Relaxed structures: amorphous SiO2/HfO2 with an oxide layer of 75% Bi and 25% Sn

Each slab has the added oxide between SiO2 below and HfO2 above. Learned potentials melted, quenched and relaxed it. DFT then relaxed only its middle, for up to 12 steps.

A slab (Bi6Hf24O109Si24Sn2), relaxed in r2SCAN:
165
Lattice="10.5 0 0 0 10.5 0 0 0 29" pbc="T T F"
O 7.371 4.934 5.136
O 4.651 5.591 5.109
O 2.756 3.813 5.345
O 6.246 7.569 5.323
O 1.428 1.684 5.384
O 9.384 2.866 5.378
O 9.777 0.232 5.648
Si 6.162 5.963 5.626
O 4.251 1.66 5.81
Si 3.29 5.213 5.927
O 2.093 6.323 5.939
O 6.211 10.37 5.949
Si 10.389 1.69 5.952
Si 2.782 2.344 6.032
O 6.855 2.518 5.988
Si 8.045 3.649 5.965
O 8.3 8.687 6.096
O 0.492 8.458 6.287
Si 6.706 8.83 6.269
Si 5.757 1.38 6.424
Si 9.676 9.382 6.532
Si 1.117 7.121 6.978
O 6.214 5.723 7.231
O 8.59 4.231 7.405
O 3.717 4.89 7.457
O 10.267 6.33 7.464
O 10.495 1.789 7.584
O 2.528 2.356 7.651
O 6.161 8.542 7.766
O 5.701 1.542 8.036
O 9.468 9.701 8.102
Si 9.78 4.975 8.23
O 2.06 7.514 8.249
O 0.676 4.146 8.268
Si 5.046 5.304 8.263
Si 1.121 2.605 8.425
O 3.848 9.194 8.824
Si 5.168 8.242 8.969
O 5.575 4.007 9.124
O 4.747 6.655 9.117
Si 2.354 8.74 9.294
O 1.178 9.876 9.322
Si 5.977 2.425 9.36
Si 10.06 9.646 9.574
O 9.347 5.528 9.704
O 7.498 2.233 9.926
O 1.184 2.131 9.969
O 9.883 8.176 10.251
O 5.993 8.603 10.288
O 9.3 0.304 10.411
O 5.017 1.764 10.456
Si 9.9 6.619 10.807
O 2.452 8.354 10.841
Si 8.421 1.509 11.094
O 0.85 6.21 11.348
Si 1.535 1.618 11.457
O 2.929 0.864 11.565
Si 4.527 1.045 11.806
Si 5.535 8.576 11.834
O 9.233 2.671 11.874
O 8.801 6.631 12.033
Sn 2.715 6.793 11.959
O 7.411 0.92 12.249
O 3.315 4.941 12.21
O 4.609 7.353 12.236
O 4.949 10.036 12.168
O 0.481 0.852 12.413
O 1.614 2.96 12.405
O 6.927 8.503 12.651
O 4.928 1.984 13.038
Si 8.203 7.643 13.141
Bi 6.651 3.289 13.223
Si 2.502 4.025 13.228
Bi 0.766 9.369 13.424
O 9.222 8.857 13.537
Hf 10.247 2.746 13.699
O 2.121 7.482 13.761
O 1.228 4.693 14.007
Bi 7.343 0.117 14.231
O 3.463 3.479 14.401
O 8.989 4.108 14.422
O 5.837 4.765 14.458
O 7.673 6.906 14.473
O 9.235 1.171 14.625
O 6.745 2.127 15.071
Si 4.473 4.468 15.23
Sn 1.738 6.184 15.232
O 0.917 2.23 15.257
O 10.32 6.738 15.3
O 5.067 10.027 15.259
O 3.653 5.821 15.48
O 0.659 9.687 15.543
Hf 8.576 5.632 15.636
Bi 3.866 1.034 16.056
Hf 10.365 0.989 16.371
O 4.762 3.653 16.607
Bi 4.554 8.344 16.55
O 7.612 4.489 16.9
Hf 10.413 8.158 16.895
O 1.729 7.049 17.037
Hf 6.961 2.7 17.098
O 3.076 9.83 17.241
O 9.37 9.843 17.306
O 8.994 6.807 17.434
O 5.435 1.174 17.495
O 8.695 1.728 17.61
O 1.386 1.193 17.892
O 5 6.224 17.912
O 2.205 4.677 18.224
O 5.657 8.801 18.268
Hf 4.322 4.435 18.477
O 0.645 8.327 18.79
O 6 3.257 18.906
Hf 2.045 9.887 19.041
Hf 8.784 0.036 19.158
Hf 1.851 6.548 19.158
Bi 1.431 2.842 19.397
O 3.519 2.77 19.424
O 3.175 8.145 19.362
O 8.312 8.677 19.43
Hf 5.198 1.449 19.5
Hf 8.724 6.824 19.481
Hf 5.174 7.359 19.513
O 0.124 0.27 19.949
O 6.994 0.607 19.94
O 0.053 5.856 19.91
O 6.945 6.128 19.931
O 3.554 0.299 19.986
O 3.664 5.746 20.017
O 1.795 1.798 21.624
O 5.29 1.797 21.618
O 8.799 1.8 21.616
O 1.796 7.047 21.62
O 5.293 7.048 21.62
O 8.796 7.051 21.618
O 1.794 4.525 21.814
O 5.291 4.526 21.809
O 8.793 4.528 21.811
O 1.796 9.773 21.812
O 5.292 9.776 21.816
O 8.796 9.78 21.812
Hf 0.047 0.396 22.105
Hf 3.543 0.394 22.109
Hf 7.043 0.393 22.103
Hf 0.043 5.645 22.104
Hf 3.542 5.645 22.105
Hf 7.042 5.645 22.104
Hf 1.793 3.061 23.206
Hf 5.292 3.059 23.199
Hf 8.793 3.058 23.199
Hf 1.794 8.309 23.203
Hf 5.293 8.309 23.204
Hf 8.795 8.312 23.2
O 0.044 1.77 23.576
O 3.545 1.771 23.578
O 7.044 1.77 23.569
O 0.041 4.211 23.629
O 3.543 4.212 23.631
O 7.04 4.209 23.625
O 0.044 7.022 23.572
O 3.543 7.02 23.576
O 7.045 7.02 23.572
O 0.044 9.463 23.63
O 3.542 9.461 23.636
O 7.044 9.461 23.629

A slab (Bi6Hf24O109Si24Sn2), relaxed in r2SCAN:
165
Lattice="10.5 0 0 0 10.5 0 0 0 30" pbc="T T F"
O 0.847 8.879 5.29
O 0.932 1.259 5.506
O 0.265 6.257 5.617
O 2.784 7.264 5.633
Si 1.23 7.497 6.061
Si 0.783 10.255 6.141
O 1.045 3.868 6.211
O 5.348 8.243 6.243
O 8.918 4.305 6.279
O 4.71 5.647 6.37
Si 10.377 4.962 6.524
Si 4.135 7.156 6.489
Si 1.398 2.364 6.635
O 9.794 10.191 6.738
O 8.168 1.87 6.861
O 2.973 2.084 6.937
O 4.761 0.127 7.027
O 6.418 3.913 7.057
Si 7.937 3.423 7.234
O 7.31 9.97 7.242
O 2.071 10.156 7.16
Si 5.804 9.42 7.311
Si 8.584 0.428 7.485
Si 3.33 0.616 7.566
Si 5.347 4.935 7.686
O 1.03 7.616 7.69
O 0.608 2.029 8.016
O 3.703 7.353 8.048
O 10.328 5.417 8.086
O 4.253 4.157 8.595
O 5.888 6.121 8.708
O 8.192 3.64 8.808
O 5.713 8.797 8.815
Si 0.256 6.779 8.855
O 9.165 0.664 9.007
Si 4.938 7.411 9.105
O 3.46 0.611 9.174
O 9.421 7.522 9.429
Si 0.87 2.51 9.572
O 2.437 2.785 9.869
O 0.002 3.794 9.977
Si 3.641 3.862 10.048
O 1.146 6.484 10.112
Si 8.88 3.978 10.258
Si 9.727 0.25 10.462
Si 4.073 0.404 10.605
O 0.412 1.356 10.606
O 4.473 7.504 10.635
O 8.533 5.503 10.732
O 5.547 0.833 10.816
O 2.958 5.078 10.778
Si 8.929 7.05 10.925
O 0.055 9.46 10.999
O 4.831 3.527 11.12
O 8.379 0.175 11.383
O 8.581 3.022 11.514
Si 1.669 5.784 11.472
O 7.747 8.048 11.469
O 3.019 10.372 11.603
O 10.125 7.209 12.055
Si 4.053 7.204 12.189
O 2.457 6.908 12.332
O 0.782 4.869 12.421
Si 7.94 9.41 12.381
Si 0.084 8.732 12.484
Bi 6.564 1.67 12.598
Si 4.786 4.237 12.654
O 4.843 5.856 12.661
Bi 0.056 2.96 12.965
O 4.321 8.426 13.182
O 3.413 3.595 13.307
O 9.262 9.231 13.322
O 6.753 9.955 13.271
O 6.034 3.659 13.443
O 1.325 9.017 13.409
O 4.585 1.121 13.624
Sn 3.082 9.993 13.598
O 2.156 1.32 14.081
Si 3.511 2.235 14.226
O 9.821 3.275 14.811
O 3.08 9.252 15.485
Bi 2.534 7.131 15.601
O 3.857 2.643 15.725
Bi 6.397 6.134 15.852
O 4.353 6.332 16.031
Bi 7.042 9.618 15.962
Bi 10.341 2.042 16.647
O 5.244 10.309 16.738
O 1.257 3.695 17.135
O 6.737 4.619 17.134
O 7.673 0.688 17.161
O 6.796 7.793 17.295
O 1.808 0.908 17.361
Hf 3.021 2.714 17.503
O 2.25 7.901 17.53
Hf 3.261 9.852 17.488
Sn 6.127 0.66 18.549
O 4.047 1.14 18.541
O 4.186 3.774 18.582
O 10.203 2.356 18.772
O 10.242 6.087 18.95
Hf 6.126 4.309 18.98
O 4.702 9.216 18.951
O 10.246 9.303 19.024
O 5.229 6.19 19.149
Hf 0.728 4.241 19.225
O 2.171 9.648 19.245
Hf 1.135 7.682 19.369
Hf 6.264 7.927 19.356
O 6.169 2.359 19.515
O 2.21 5.624 19.536
Hf 1.028 0.863 19.644
O 2.128 2.737 19.611
O 7.245 9.856 19.589
O 7.649 4.854 20.071
O 7.893 7.61 20.447
Hf 4.045 2.306 20.532
Hf 3.833 6.079 20.636
Hf 9.039 9.386 20.576
Hf 9.088 5.943 20.685
Hf 3.637 9.57 20.747
O 2.586 7.752 20.785
O 2.542 0.805 21.015
O 10.443 4.389 21.038
O 10.222 0.515 21.067
O 5.056 0.603 21.086
O 4.784 4.225 21.054
O 10.363 7.737 21.089
O 5.096 7.8 21.111
O 3.877 2.465 22.759
O 9.124 2.463 22.756
O 3.872 5.957 22.761
O 9.122 5.957 22.763
O 3.876 9.456 22.763
O 9.124 9.454 22.761
O 1.15 2.459 22.956
O 6.401 2.458 22.951
O 1.148 5.958 22.965
O 6.399 5.957 22.959
O 1.15 9.456 22.959
O 6.4 9.457 22.956
Hf 0.038 0.708 23.243
Hf 5.288 0.708 23.245
Hf 0.035 4.208 23.248
Hf 5.284 4.207 23.244
Hf 5.285 7.705 23.245
Hf 0.035 7.707 23.251
Hf 2.622 2.458 24.343
Hf 7.872 2.458 24.34
Hf 2.621 5.956 24.348
Hf 7.87 5.956 24.346
Hf 2.621 9.456 24.346
Hf 7.87 9.456 24.344
O 3.915 0.71 24.715
O 9.164 0.71 24.71
O 3.913 4.207 24.718
O 9.164 4.207 24.72
O 3.912 7.707 24.716
O 9.162 7.707 24.721
O 1.475 0.709 24.769
O 6.725 0.71 24.769
O 1.472 4.206 24.775
O 6.722 4.206 24.769
O 1.472 7.71 24.779
O 6.722 7.708 24.772
